Relaxed point defects in LaBi15W8O48 (P1)

Each is one defect in a periodic cell, named by the atoms that it adds and removes. Nearby atoms may have rearranged, and its site needn't be the most stable one. Unless it was free, the lattice is the bulk crystal's, which may come from another functional.

W in place of one O atom (Bi30La2O95W17, charge -2), loosely relaxed in r2SCAN+rVV10:
144
Lattice="-10.8528 0.0069 -0.0082 -0.0083 -0.0165 -10.8533 0.0105 -16.3984 -0.0247" pbc="T T T"
La -8.057 -9.763 -10.85
W -0.01 -12.255 -10.807
W -8.126 -4.063 -10.772
W -5.51 -12.419 -10.727
O -8.212 -6.019 -10.69
W -2.688 -4.755 -10.699
O -5.019 -14.201 -10.641
O -10.456 -14.028 -10.571
O -5.649 -10.507 -10.643
O -0.666 -10.426 -10.646
W -2.669 -7.244 -10.649
O -2.316 -2.4 -10.514
O -7.775 -2.26 -10.522
O -6.712 -16.385 -9.498
O -6.921 -12.62 -9.473
O -9.481 -8.263 -9.485
O -6.702 -8.12 -9.492
O -4.003 -0.076 -9.481
O -1.312 -0.069 -9.495
O -1.452 -12.574 -9.43
O -9.539 -11.763 -9.377
O -9.511 -3.995 -9.383
O -9.437 -0.041 -9.431
O -4.14 -12.125 -9.284
O -3.99 -7.765 -9.302
O -1.308 -7.582 -9.31
O -1.297 -4.594 -9.277
O -6.764 -4.396 -9.303
O -4.076 -4.274 -9.328
Bi -2.575 -1.572 -8.483
Bi -0.281 -9.248 -8.27
Bi -10.805 -15.22 -8.249
Bi -5.25 -15.204 -8.213
Bi -5.437 -9.315 -8.211
Bi -8.024 -1.271 -8.236
W -2.714 -12.267 -8.08
W -8.216 -12.214 -8.092
O -7.605 -10.417 -8.065
Bi -8.193 -7.033 -8.132
W -5.443 -4.077 -8.052
W -10.824 -4.176 -8.046
O -5.625 -2.223 -8.002
O -2.478 -10.424 -7.943
O -0.353 -2.327 -7.873
O -3.01 -14.13 -7.754
O -8.574 -13.998 -7.84
Bi -2.959 -6.555 -7.617
O -10.387 -5.953 -7.635
O -5.163 -5.904 -7.504
O -6.804 -16.375 -6.801
O -9.532 -8.314 -6.786
O -6.759 -8.221 -6.77
O -9.517 -0.016 -6.762
O -6.761 -12.473 -6.7
O -1.256 -12.424 -6.716
O -3.962 -3.722 -6.666
O -4.134 -0.052 -6.727
O -1.35 -0.009 -6.748
O -4.068 -12.001 -6.585
O -9.459 -11.735 -6.636
O -4.1 -8.177 -6.602
O -1.404 -8.087 -6.646
O -1.355 -4.391 -6.574
O -6.781 -4.138 -6.585
O -9.433 -3.774 -6.631
Bi -2.781 -15.193 -5.605
Bi -8.24 -15.128 -5.533
La -8.158 -9.806 -5.466
Bi -10.617 -6.888 -5.488
Bi -5.537 -1.287 -5.511
Bi -0.093 -1.312 -5.53
W -5.434 -12.347 -5.408
W -0.006 -12.201 -5.379
Bi -2.65 -9.379 -5.364
Bi -5.566 -6.916 -5.388
W -8.149 -4.029 -5.298
W -2.707 -4.026 -5.343
O -5.115 -14.159 -5.184
O -10.41 -13.981 -5.189
O -8.377 -5.951 -5.202
O -3.17 -5.909 -5.195
O -7.859 -2.161 -5.064
O -2.302 -2.242 -5.051
O -5.808 -10.536 -4.977
O -0.321 -10.373 -5.022
O -9.438 -16.389 -4.067
O -6.737 -16.367 -4.069
O -6.843 -8.318 -4.051
O -6.905 -12.687 -3.995
O -1.425 -12.524 -4.018
O -9.518 -8.302 -4.042
O -4.126 -8.208 -3.979
O -4.054 -0.09 -4.038
O -1.302 -0.025 -4.021
O -4.095 -12.137 -3.858
O -9.458 -11.871 -3.916
O -1.449 -8.078 -3.948
O -1.375 -4.461 -3.873
O -6.768 -4.257 -3.873
O -9.563 -3.848 -3.947
O -4.072 -3.8 -3.917
Bi -2.97 -6.661 -2.947
Bi -10.765 -15.196 -2.76
Bi -5.314 -15.183 -2.819
Bi -5.565 -9.522 -2.794
Bi -8.171 -6.984 -2.849
Bi -8.051 -1.308 -2.839
Bi -2.614 -1.328 -2.796
W -2.707 -12.411 -2.701
W -8.135 -12.297 -2.682
Bi -0.156 -9.349 -2.736
O -5.255 -6.02 -2.584
W -0.051 -4.178 -2.595
W -5.363 -4.062 -2.587
O -7.663 -10.466 -2.479
O -10.309 -5.971 -2.469
O -2.983 -14.191 -2.428
O -2.433 -10.449 -2.363
O -0.332 -2.297 -2.383
O -5.699 -2.226 -2.36
O -8.614 -14.05 -2.334
O -6.794 -16.373 -1.365
O -9.441 -8.277 -1.364
O -6.727 -8.191 -1.375
O -6.693 -12.581 -1.286
O -1.209 -12.564 -1.335
O -9.548 -0.046 -1.339
O -4.086 -0.03 -1.323
O -1.397 -0.04 -1.321
O -1.378 -7.799 -1.159
O -1.258 -4.554 -1.192
O -6.729 -4.311 -1.156
O -3.999 -4.182 -1.233
O -9.431 -3.851 -1.204
O -3.937 -12.06 -1.102
O -9.445 -11.771 -1.145
O -3.962 -8.021 -1.082
Bi -2.92 -10.198 -0.271
Bi -10.379 -6.716 -0.179
Bi -5.756 -6.669 -0.216
Bi -8.264 -15.182 -0.106
Bi -2.78 -15.179 -0.071
Bi -0.236 -1.509 -0.146
Bi -5.506 -1.284 -0.096

W in place of one O atom (Bi30La2O95W17, charge -4), loosely relaxed in r2SCAN+rVV10:
144
Lattice="-10.8528 0.0069 -0.0082 -0.0083 -0.0165 -10.8533 0.0105 -16.3984 -0.0247" pbc="T T T"
W -5.387 -12.42 -10.774
W -10.848 -12.264 -10.806
La -8.02 -9.7 -10.818
W -8.151 -4.143 -10.805
W -2.745 -4.01 -10.806
O -5.195 -14.255 -10.653
O -2.991 -5.827 -10.652
O -10.402 -14.062 -10.568
O -0.445 -10.474 -10.469
O -2.318 -2.145 -10.518
O -7.85 -2.273 -10.415
O -5.783 -10.594 -10.263
O -1.304 -16.393 -9.488
O -1.408 -12.674 -9.457
O -6.804 -7.863 -9.46
O -4.117 -7.907 -9.509
O -9.658 -4.04 -9.496
O -4.224 -3.669 -9.514
O -6.759 -16.386 -9.447
O -6.929 -12.742 -9.417
O -9.524 -8.384 -9.446
O -1.4 -8.206 -9.415
O -4.046 -0.101 -9.437
O -9.484 -0.019 -9.441
O -4.069 -12.35 -9.275
O -6.849 -4.458 -9.255
O -9.506 -11.923 -9.239
O -1.505 -4.243 -9.215
Bi -2.569 -1.374 -8.293
Bi -10.807 -15.172 -8.211
Bi -5.305 -15.219 -8.21
Bi -0.104 -9.53 -8.213
Bi -2.575 -6.789 -8.231
Bi -8.087 -1.311 -8.238
W -2.644 -12.465 -8.076
W -8.15 -12.432 -8.063
W -0.045 -4.115 -8.078
W -5.448 -4.014 -8.089
Bi -8.269 -6.854 -7.993
Bi -5.472 -10.322 -7.898
W -5.625 -7.683 -7.93
O -4.855 -5.811 -7.92
O -5.834 -2.197 -7.857
O -2.896 -14.316 -7.794
O -8.618 -14.184 -7.811
O -2.443 -10.622 -7.829
O -7.69 -10.545 -7.825
O -0.229 -2.232 -7.831
O -0.013 -5.949 -7.74
O -3.857 -8.123 -6.947
O -6.828 -16.351 -6.76
O -9.359 -3.962 -6.795
O -6.693 -12.766 -6.704
O -1.13 -12.646 -6.75
O -9.47 -8.294 -6.69
O -1.293 -8.183 -6.715
O -3.946 -3.692 -6.744
O -4.138 -0.096 -6.714
O -9.583 -0.004 -6.693
O -1.405 -0.034 -6.719
O -6.681 -4.356 -6.552
O -3.941 -12.329 -6.496
O -9.356 -11.963 -6.49
O -1.308 -4.167 -6.494
Bi -2.709 -9.366 -5.552
Bi -2.819 -15.207 -5.535
Bi -8.249 -15.144 -5.486
Bi -10.741 -6.981 -5.463
Bi -5.592 -1.304 -5.497
Bi -0.118 -1.328 -5.488
La -8.244 -9.878 -5.361
Bi -5.833 -6.786 -5.353
W -8.168 -4.088 -5.378
W -2.742 -4.024 -5.358
W -5.392 -12.457 -5.338
W -0.016 -12.275 -5.333
O -5.845 -10.596 -5.267
O -0.299 -10.433 -5.184
O -8.335 -5.989 -5.168
O -7.884 -2.241 -5.187
O -3.033 -5.838 -5.098
O -5.163 -14.275 -5.02
O -10.429 -14.06 -4.982
O -2.355 -2.177 -4.999
O -6.913 -8.301 -4.064
O -4.17 -8.138 -4.126
O -9.648 -3.91 -4.076
O -6.774 -16.39 -4.028
O -1.301 -16.351 -4.045
O -6.923 -12.607 -3.992
O -1.487 -12.494 -4.037
O -9.597 -8.283 -3.971
O -1.448 -8.174 -4.039
O -4.237 -3.705 -4.047
O -4.049 -0.099 -3.992
O -9.466 -0.007 -3.99
O -4.162 -12.095 -3.832
O -9.516 -11.851 -3.823
O -1.457 -4.296 -3.759
O -6.881 -4.235 -3.805
Bi -2.883 -6.798 -2.929
Bi -5.306 -15.205 -2.773
Bi -10.761 -15.111 -2.787
Bi -5.49 -9.416 -2.813
Bi -2.568 -1.346 -2.821
Bi -0.207 -9.461 -2.716
Bi -8.269 -7.021 -2.7
W -5.458 -3.972 -2.662
Bi -8.092 -1.279 -2.75
W -2.731 -12.284 -2.64
W -8.124 -12.24 -2.63
W -0.006 -4.072 -2.624
O -7.714 -10.394 -2.506
O -2.463 -10.448 -2.375
O -5.004 -5.802 -2.404
O -0.243 -2.18 -2.446
O -5.761 -2.143 -2.375
O -3.009 -14.123 -2.348
O -8.554 -14.021 -2.288
O -10.479 -5.886 -2.322
O -6.668 -8.169 -1.363
O -4.028 -8.143 -1.387
O -3.904 -3.67 -1.353
O -6.849 -16.388 -1.323
O -1.359 -16.358 -1.322
O -1.158 -12.51 -1.346
O -6.671 -12.433 -1.267
O -9.483 -8.308 -1.32
O -1.319 -8.15 -1.265
O -9.311 -3.704 -1.348
O -4.109 -0.07 -1.282
O -9.517 -0.006 -1.309
O -4.005 -12.043 -1.092
O -9.368 -11.761 -1.059
O -6.656 -4.238 -1.094
O -1.235 -4.192 -1.078
Bi -5.308 -6.756 -0.235
Bi -2.816 -15.181 -0.101
Bi -8.24 -15.116 -0.061
Bi -10.646 -6.952 -0.055
O -8.462 -5.952 -0.055
Bi -5.575 -1.321 -0.07
Bi -0.107 -1.324 -0.109
Bi -2.699 -9.335 -0.035

W in place of one O atom (Bi30La2O95W17, charge +3, atomic moments summing to 0.9 μB), loosely relaxed in r2SCAN+rVV10:
144
Lattice="-10.8528 0.0069 -0.0082 -0.0083 -0.0165 -10.8533 0.0105 -16.3984 -0.0247" pbc="T T T"
Bi -5.566 -1.245 -10.852
W -5.412 -12.362 -10.817
W -10.849 -12.284 -10.788
La -8.099 -9.776 -10.808
W -2.754 -4.161 -10.8
W -8.154 -4.105 -10.848
O -5.12 -14.184 -10.604
O -10.451 -14.078 -10.583
O -2.863 -6.036 -10.563
O -0.34 -10.427 -10.479
O -8.539 -5.936 -10.486
O -7.789 -2.313 -10.549
O -5.848 -10.559 -10.357
O -2.565 -2.351 -10.407
O -6.792 -16.345 -9.46
O -9.489 -8.277 -9.479
O -1.319 -8.184 -9.484
O -9.511 -0.05 -9.453
O -1.38 -0.024 -9.464
O -6.886 -12.703 -9.378
O -1.389 -12.6 -9.41
O -3.994 -8.361 -9.381
O -6.666 -4.421 -9.45
O -1.242 -4.389 -9.404
O -4.079 -0.016 -9.438
O -4.051 -12.153 -9.306
O -9.468 -11.925 -9.303
O -6.711 -7.93 -9.221
O -9.418 -3.83 -9.206
O -4.016 -4.217 -9.131
Bi -8.51 -6.764 -8.304
Bi -2.097 -6.56 -8.314
Bi -10.846 -15.172 -8.228
Bi -5.333 -15.11 -8.206
Bi -0.081 -9.541 -8.249
W -5.157 -7.681 -8.219
Bi -2.699 -1.287 -8.212
Bi -8.098 -1.231 -8.2
W -8.158 -12.437 -8.053
W -2.667 -12.381 -8.07
W -10.835 -3.98 -8.076
W -5.512 -4.026 -8.083
O -5.626 -2.231 -8.12
O -8.634 -14.183 -7.857
O -7.719 -10.453 -7.908
Bi -5.552 -10.474 -7.923
O -10.731 -6.017 -7.941
O -0.383 -2.234 -7.869
O -2.996 -14.222 -7.82
O -2.338 -10.538 -7.778
O -5.713 -6.042 -7.51
O -6.841 -16.389 -6.766
O -1.292 -8.116 -6.759
O -7.006 -4.004 -6.769
O -1.415 -16.377 -6.741
O -6.756 -12.66 -6.712
O -1.207 -12.67 -6.704
O -9.329 -8.252 -6.736
O -1.547 -4.378 -6.744
O -9.579 -0.025 -6.721
O -4.16 -0.037 -6.717
O -4.005 -12.152 -6.573
O -9.428 -11.926 -6.567
O -4.178 -7.993 -6.64
O -9.668 -3.952 -6.517
O -4.244 -3.969 -6.486
Bi -2.844 -15.124 -5.556
O -5.86 -10.495 -5.554
Bi -8.254 -15.127 -5.494
Bi -2.507 -9.455 -5.549
Bi -10.598 -7 -5.469
La -8.215 -9.952 -5.392
W -2.751 -4.052 -5.391
W -8.181 -4.044 -5.354
Bi -5.565 -1.205 -5.412
Bi -0.133 -1.229 -5.424
W -5.385 -12.393 -5.282
W -0.031 -12.302 -5.346
O -5.193 -14.21 -5.223
O -0.381 -10.42 -5.228
O -2.437 -2.244 -5.186
O -8.336 -5.887 -5.09
O -10.411 -14.059 -5.021
Bi -5.219 -6.703 -4.957
O -7.961 -2.207 -5.004
O -3.07 -5.866 -4.913
O -6.73 -8.233 -4.085
O -6.601 -4.235 -4.066
O -9.496 -16.388 -4.022
O -6.782 -16.364 -4.014
O -1.341 -16.343 -4.041
O -6.857 -12.47 -3.987
O -1.427 -12.51 -3.997
O -9.488 -8.337 -4.032
O -1.303 -8.177 -4.048
O -1.241 -4.275 -4.029
O -4.1 -0.045 -4.008
O -4.128 -12.037 -3.895
O -9.486 -11.794 -3.906
O -3.995 -8.199 -3.949
O -9.436 -3.885 -3.79
O -3.989 -3.702 -3.756
Bi -10.778 -15.073 -2.776
Bi -0.078 -9.55 -2.767
Bi -8.192 -7.067 -2.797
Bi -2.597 -6.929 -2.761
Bi -8.134 -1.261 -2.77
Bi -2.622 -1.253 -2.773
Bi -5.354 -15.159 -2.715
Bi -5.459 -9.436 -2.712
W -0.026 -4.073 -2.683
W -5.437 -3.971 -2.684
W -2.706 -12.277 -2.634
W -8.15 -12.222 -2.635
O -5.118 -5.959 -2.6
O -7.71 -10.381 -2.459
O -3.034 -14.089 -2.354
O -8.556 -14.02 -2.417
O -2.424 -10.433 -2.397
O -10.637 -5.919 -2.366
O -0.307 -2.227 -2.408
O -5.81 -2.229 -2.333
O -9.457 -8.304 -1.368
O -9.562 -16.384 -1.315
O -1.421 -16.375 -1.324
O -6.826 -16.337 -1.324
O -6.722 -12.503 -1.255
O -1.229 -12.475 -1.279
O -3.98 -8.198 -1.296
O -1.281 -8.243 -1.345
O -6.672 -8.142 -1.325
O -6.923 -4.456 -1.333
O -1.535 -4.232 -1.298
O -4.116 -0.023 -1.301
O -4.062 -11.981 -1.16
O -9.419 -11.813 -1.131
O -9.577 -3.834 -1.096
O -4.24 -4 -1.037
Bi -5.289 -6.681 -0.491
Bi -10.683 -6.934 -0.209
Bi -8.253 -15.099 -0.066
Bi -2.826 -15.11 -0.078
Bi -2.549 -9.515 -0.104
Bi -0.126 -1.27 -0.094

W in place of one O atom (Bi30La2O95W17, charge +5, atomic moments summing to 0.9 μB), loosely relaxed in r2SCAN+rVV10:
144
Lattice="-10.8528 0.0069 -0.0082 -0.0083 -0.0165 -10.8533 0.0105 -16.3984 -0.0247" pbc="T T T"
W -10.835 -12.28 -10.862
W -2.706 -4.127 -10.86
Bi -5.533 -1.249 -10.853
W -5.396 -12.371 -10.832
O -5.127 -14.172 -10.6
O -10.438 -14.056 -10.56
O -7.872 -2.284 -10.554
O -0.346 -10.448 -10.507
O -2.748 -5.98 -10.485
O -8.536 -5.881 -10.494
O -2.715 -2.327 -10.425
O -5.838 -10.575 -10.261
O -9.801 -3.779 -9.582
O -1.446 -12.591 -9.491
O -9.494 -8.274 -9.513
O -1.326 -8.184 -9.495
O -4.41 -4.232 -9.489
O -6.778 -16.347 -9.433
O -6.932 -12.709 -9.395
O -4.002 -8.359 -9.41
O -9.505 -0.047 -9.434
O -4.07 -0.013 -9.408
O -1.366 -0.039 -9.446
O -6.719 -7.908 -9.28
O -4.105 -12.181 -9.228
O -9.529 -11.933 -9.225
O -7.097 -4.254 -9.04
O -1.622 -4.188 -9.012
Bi -0.077 -9.525 -8.272
W -5.164 -7.659 -8.27
Bi -8.526 -6.757 -8.322
Bi -2.132 -6.588 -8.312
Bi -10.845 -15.188 -8.205
Bi -5.343 -15.129 -8.19
W -0.015 -3.968 -8.155
Bi -2.699 -1.272 -8.183
Bi -8.101 -1.216 -8.179
W -8.188 -12.422 -8.092
W -2.636 -12.407 -8.112
O -10.768 -5.975 -8.078
W -5.555 -4.035 -8.129
Bi -5.509 -10.469 -7.997
O -5.566 -2.238 -7.983
O -8.599 -14.164 -7.795
O -2.951 -14.22 -7.802
O -2.367 -10.57 -7.756
O -7.67 -10.502 -7.834
O -0.238 -2.221 -7.723
O -5.73 -6.019 -7.562
O -9.301 -4.047 -6.882
O -1.11 -12.668 -6.789
O -9.352 -8.252 -6.764
O -1.292 -8.146 -6.771
O -3.904 -4.076 -6.827
O -6.829 -16.369 -6.747
O -1.402 -16.381 -6.72
O -6.651 -12.704 -6.725
O -4.234 -8.006 -6.675
O -9.562 -0.02 -6.695
O -4.145 -0.033 -6.691
O -3.952 -12.203 -6.491
O -9.348 -11.946 -6.476
O -1.183 -4.377 -6.386
O -6.607 -4.026 -6.327
Bi -2.512 -9.468 -5.56
Bi -8.239 -15.137 -5.464
Bi -2.813 -15.144 -5.501
Bi -10.616 -7.007 -5.471
W -2.704 -4.085 -5.46
W -5.394 -12.412 -5.363
W -0.014 -12.312 -5.384
La -8.21 -9.912 -5.374
W -8.17 -4.049 -5.426
Bi -5.542 -1.215 -5.42
Bi -0.098 -1.239 -5.408
O -5.863 -10.535 -5.321
O -0.39 -10.449 -5.212
O -2.525 -2.28 -5.159
O -8.344 -5.88 -5.061
O -5.138 -14.207 -5.017
O -10.454 -14.061 -4.988
Bi -5.218 -6.68 -5.006
O -3.047 -5.887 -4.961
O -8.142 -2.233 -5.03
O -9.875 -3.949 -4.204
O -1.525 -12.522 -4.076
O -6.743 -8.19 -4.14
O -1.3 -8.184 -4.065
O -4.406 -3.802 -4.143
O -9.491 -16.378 -3.988
O -6.782 -16.385 -4.01
O -1.358 -16.351 -4.014
O -6.94 -12.57 -4.019
O -9.492 -8.305 -4.047
O -4.005 -8.175 -3.999
O -4.088 -0.078 -3.982
O -4.193 -12.002 -3.805
O -9.548 -11.83 -3.835
O -1.665 -4.214 -3.617
O -7.063 -4.147 -3.62
Bi -5.474 -9.469 -2.85
Bi -10.797 -15.088 -2.758
Bi -0.073 -9.533 -2.768
Bi -8.195 -7.01 -2.835
Bi -2.595 -6.932 -2.794
W -0.081 -4.067 -2.759
Bi -5.348 -15.16 -2.738
W -2.736 -12.28 -2.704
W -8.152 -12.242 -2.685
W -5.5 -3.981 -2.738
Bi -2.638 -1.26 -2.743
Bi -8.142 -1.245 -2.734
O -5.194 -5.954 -2.636
O -7.715 -10.389 -2.541
O -2.375 -10.459 -2.384
O -10.651 -5.894 -2.41
O -0.175 -2.229 -2.389
O -3.029 -14.075 -2.331
O -8.552 -14.012 -2.329
O -5.639 -2.232 -2.264
O -9.232 -3.89 -1.453
O -1.136 -12.508 -1.371
O -9.454 -8.27 -1.395
O -6.665 -8.157 -1.378
O -1.274 -8.236 -1.361
O -3.892 -4.076 -1.37
O -6.817 -16.358 -1.307
O -1.4 -16.389 -1.313
O -6.665 -12.436 -1.277
O -3.951 -8.204 -1.35
O -9.549 0.004 -1.275
O -4.089 -0.035 -1.28
O -3.993 -11.965 -1.076
O -9.337 -11.787 -1.057
O -6.574 -4.411 -0.959
O -1.158 -4.158 -0.928
Bi -5.29 -6.729 -0.535
Bi -2.56 -9.526 -0.159
Bi -10.7 -6.923 -0.229
Bi -8.226 -15.109 -0.054
Bi -2.799 -15.135 -0.066
W -8.123 -4.061 -0.059
Bi -0.087 -1.267 -0.084
La -8.06 -9.689 -0.03

W in place of one O atom (Bi30La2O95W17, charge +7, atomic moments summing to 0.9 μB), loosely relaxed in r2SCAN+rVV10:
144
Lattice="-10.8528 0.0069 -0.0082 -0.0083 -0.0165 -10.8533 0.0105 -16.3984 -0.0247" pbc="T T T"
Bi -8.225 -15.108 -10.873
Bi -5.533 -1.216 -10.806
O -2.484 -2.308 -10.668
O -5.203 -14.209 -10.58
O -7.832 -2.308 -10.57
O -10.467 -14.049 -10.533
O -0.444 -10.469 -10.546
O -8.556 -5.883 -10.484
O -2.948 -5.937 -10.357
O -5.69 -10.604 -10.271
O -7.086 -12.616 -9.572
O -1.561 -12.626 -9.58
O -9.5 -8.288 -9.528
O -1.369 -8.144 -9.53
O -6.651 -7.888 -9.488
O -9.747 -3.771 -9.549
O -4.327 -3.811 -9.515
O -1.336 -16.396 -9.445
O -6.783 -16.319 -9.405
O -9.497 -0.01 -9.412
O -4.051 -0.015 -9.382
O -4.234 -12.315 -9.051
O -9.68 -11.934 -9.125
O -6.966 -4.308 -9.086
O -1.587 -4.144 -9.074
O -3.943 -8.379 -8.547
Bi -0.151 -9.515 -8.308
Bi -8.711 -6.718 -8.307
Bi -2.173 -6.58 -8.298
Bi -10.809 -15.16 -8.178
W -8.205 -12.342 -8.151
W -5.483 -7.579 -8.175
O -10.777 -5.985 -8.168
W -5.486 -3.855 -8.156
W -0.014 -3.935 -8.162
Bi -5.345 -15.134 -8.147
W -2.562 -12.465 -8.087
Bi -8.124 -1.183 -8.116
Bi -2.656 -1.221 -8.127
Bi -5.377 -10.729 -8.014
O -7.626 -10.466 -7.976
O -5.023 -5.886 -7.871
O -5.732 -2.105 -7.941
O -2.367 -10.608 -7.79
O -2.859 -14.245 -7.717
O -8.456 -14.088 -7.725
O -0.181 -2.201 -7.721
O -0.979 -12.613 -6.884
O -6.397 -12.484 -6.939
O -9.326 -4.163 -6.883
O -9.463 -8.22 -6.79
O -1.368 -8.164 -6.758
O -3.921 -3.798 -6.802
O -9.52 -16.375 -6.697
O -1.371 -16.39 -6.696
O -6.806 -16.332 -6.713
O -6.162 -8.239 -6.669
O -4.1 -0.066 -6.68
O -1.217 -4.391 -6.465
O -3.835 -12.164 -6.378
O -9.217 -11.901 -6.394
O -6.594 -4.267 -6.443
La -8.086 -9.752 -5.494
Bi -2.407 -9.61 -5.541
W -8.133 -4.096 -5.477
W -2.697 -4.057 -5.468
Bi -2.785 -15.181 -5.444
Bi -8.198 -15.116 -5.423
W -10.79 -12.308 -5.408
Bi -10.671 -7.024 -5.415
Bi -5.542 -1.213 -5.394
Bi -0.053 -1.241 -5.367
W -5.324 -12.406 -5.303
O -0.379 -10.433 -5.249
O -8.045 -2.277 -5.242
O -5.235 -14.225 -5.104
O -5.806 -10.563 -5.117
O -3.149 -5.843 -5.068
O -2.389 -2.279 -5.084
O -10.494 -14.066 -5.016
O -8.317 -5.911 -4.995
Bi -5.431 -6.625 -4.856
O -1.55 -12.463 -4.155
O -4.07 -8.166 -4.155
O -9.793 -3.894 -4.182
O -7.029 -12.604 -4.14
O -1.32 -8.242 -4.074
O -4.324 -3.721 -4.08
O -9.471 -16.385 -3.969
O -6.775 -16.397 -3.978
O -1.327 -16.368 -3.984
O -9.505 -8.319 -4.048
O -6.787 -8.169 -4.018
O -4.081 -0.086 -3.971
O -9.612 -11.86 -3.773
O -4.222 -12.131 -3.706
O -1.595 -4.333 -3.691
O -6.986 -4.089 -3.705
Bi -5.484 -9.498 -2.877
Bi -2.648 -6.94 -2.899
Bi -8.272 -7.002 -2.761
W -0.049 -4.114 -2.78
Bi -5.339 -15.19 -2.712
Bi -10.79 -15.105 -2.719
W -8.14 -12.252 -2.735
W -2.666 -12.341 -2.705
Bi -0.039 -9.553 -2.746
O -5.225 -5.95 -2.708
W -5.478 -3.906 -2.726
Bi -2.607 -1.29 -2.708
Bi -8.135 -1.221 -2.663
O -7.696 -10.418 -2.535
O -10.567 -5.954 -2.493
O -2.903 -14.133 -2.362
O -8.503 -14.002 -2.284
O -2.414 -10.492 -2.325
O -0.274 -2.31 -2.341
O -5.658 -2.189 -2.236
O -1.018 -12.521 -1.47
O -6.517 -12.424 -1.412
O -9.478 -8.332 -1.379
O -6.675 -8.172 -1.356
O -1.301 -8.238 -1.401
O -3.954 -8.147 -1.384
O -3.929 -4.122 -1.365
O -9.26 -3.898 -1.43
O -1.368 -16.377 -1.293
O -6.818 -16.346 -1.294
O -9.524 -0.01 -1.268
O -4.085 -0.027 -1.26
O -3.844 -12.113 -0.961
O -9.256 -11.798 -0.968
O -6.6 -4.446 -1.026
O -1.19 -4.409 -0.994
Bi -5.33 -6.682 -0.621
Bi -10.738 -6.946 -0.251
Bi -2.581 -9.529 -0.217
W -8.12 -4.073 -0.062
Bi -2.779 -15.145 -0.046
W -5.359 -12.403 -0.031
W -10.807 -12.265 -0.042
La -7.989 -9.701 -0.025
W -2.68 -4.107 -0.033
Bi -0.099 -1.278 -0.042
